Relaxed surfaces of AgZn2Al (Pmm2)

Miller indices refer to the conventional cell with roughly a = 2.8 Å, b = 4.5 Å, c = 4.9 Å. A slab's termination, or an adsorbate's site, needn't be the most stable one. Unless it was free, the lattice is the bulk crystal's, which may come from another functional.

A (101) slab (3 Ag, 3 Al and 6 Zn atoms), relaxed in RPBE with the first 4 atoms held:
12
Lattice="4.6714 0 0 0 5.7077 0 0 0 20.242" pbc="T T F"
Ag 0 2.782 9.7
Zn 0 5.621 9.691
Al 2.336 1.331 10.523
Zn 2.336 4.231 10.551
Ag 0 4.236 7.215
Zn 0 1.348 7.264
Zn 2.336 5.702 7.747
Al 2.336 2.829 7.913
Ag 0 1.32 12.748
Zn 2.336 2.799 12.896
Zn 0 4.158 12.87
Al 2.336 5.622 12.888

A (101) slab (3 Ag, 3 Al and 6 Zn atoms), relaxed in RPBE with the first 6 atoms held:
12
Lattice="4.6714 0 0 0 5.7077 0 0 0 20.242" pbc="T T F"
Zn 0 1.348 6.014
Ag 0 4.236 5.965
Zn 2.336 5.702 6.497
Al 2.336 2.829 6.663
Zn 0 5.621 8.441
Ag 0 2.782 8.45
Al 2.336 1.357 9.008
Zn 2.336 4.286 9.016
Ag 0 1.353 11.371
Zn 2.336 2.836 11.428
Al 2.336 5.655 11.406
Zn 0 4.193 11.453
